Relaxed crystal structures

Cs3Ni2O5 (C2/m), relaxed in r2SCAN+U:
{"group": "C2/m", "cell": {"a": 11.482, "b": 6.303, "c": 5.743, "beta": 104.91}, "sites": [["Cs", "2d", 0, 0.5, 0.5], ["Cs", "4i", 0.2332, 0.5, 0.1688], ["Ni", "4i", 0.0638, 0, 0.2365], ["O", "4g", 0, 0.2064, 0], ["O", "2c", 0, 0, 0.5], ["O", "4i", 0.2205, 0, 0.3138]]}

TlBa2NiO5 (Imma), relaxed in r2SCAN+U:
{"group": "Imma", "cell": {"a": 5.977, "b": 15.743, "c": 6.255}, "sites": [["Tl", "4a", 0, 0, 0], ["Ba", "8h", 0, 0.1229, 0.5031], ["Ni", "4e", 0, 0.25, 0.0649], ["O", "4c", 0.25, 0.25, 0.25], ["O", "8g", 0.25, 0.0165, 0.25], ["O", "8h", 0, 0.1504, 0.9201]]}

TlSr2NiO5 (Ima2), relaxed in r2SCAN+U:
{"group": "Ima2", "cell": {"a": 15.315, "b": 6.088, "c": 5.849}, "sites": [["Sr", "8c", 0.1208, 0.007, 0.5], ["Tl", "4a", 0, 0, 0.0124], ["Ni", "4b", 0.25, 0.938, 1.001], ["O", "8c", 0.973, 0.2579, 0.2549], ["O", "8c", 0.1518, 0.0938, 0.0626], ["O", "4b", 0.25, 0.8189, 0.6985]]}

Cs2TlNiO4 (C2/m), relaxed in r2SCAN+U:
{"group": "C2/m", "cell": {"a": 13.265, "b": 6.154, "c": 8.327, "beta": 90.68}, "sites": [["Cs", "4i", 0.3187, 0, 0.0823], ["Cs", "4i", 0.3297, 0.5, 0.4296], ["Ni", "4i", 0.0617, 0, 0.1232], ["Tl", "4i", 0.0469, 0.5, 0.3281], ["O", "4i", 0.0792, 0, 0.8994], ["O", "4i", 0.1033, 0.5, 0.582], ["O", "8j", 0.1234, 0.2346, 0.2185]]}

Cs2TlNiO4 (Cmc21), relaxed in r2SCAN+U:
{"group": "Cmc2_1", "cell": {"a": 6.1, "b": 13.404, "c": 8.283}, "sites": [["Cs", "4a", 0, 0.5751, 0.085], ["Cs", "4a", 0, 0.9247, 0.9267], ["Ni", "4a", 0, 0.3231, 0.1574], ["Tl", "4a", 0, 0.2047, 0.8609], ["O", "4a", 0, 0.3584, 0.9347], ["O", "4a", 0, 0.1857, 0.1264], ["O", "8b", 0.2406, 0.3803, 0.2528]]}

Cs2TlNiO4 (I-4), relaxed in r2SCAN+U:
{"group": "I-4", "cell": {"a": 6.278, "c": 8.016}, "sites": [["Ni", "2a", 0, 0, 0], ["Tl", "2c", 0, 0.5, 0.25], ["Cs", "2b", 0, 0, 0.5], ["Cs", "2d", 0, 0.5, 0.75], ["O", "8g", 0.12, 0.2255, 0.1165]]}

Cs2TlNiO4 (Aem2), relaxed in r2SCAN+U:
{"group": "Aem2", "cell": {"a": 8.416, "b": 6.084, "c": 13.203}, "sites": [["Cs", "4c", 0.1707, 0.25, 0.205], ["Cs", "4c", 0.3254, 0.25, 0.5526], ["Ni", "4c", 0.0913, 0.25, 0.9406], ["Tl", "4c", 0.3902, 0.25, 0.8288], ["O", "4a", 0, 0, -0.0076], ["O", "4b", 0.5, 0, 0.7394], ["O", "4c", 0.3118, 0.25, 0.9827], ["O", "4c", 0.133, 0.25, 0.803]]}
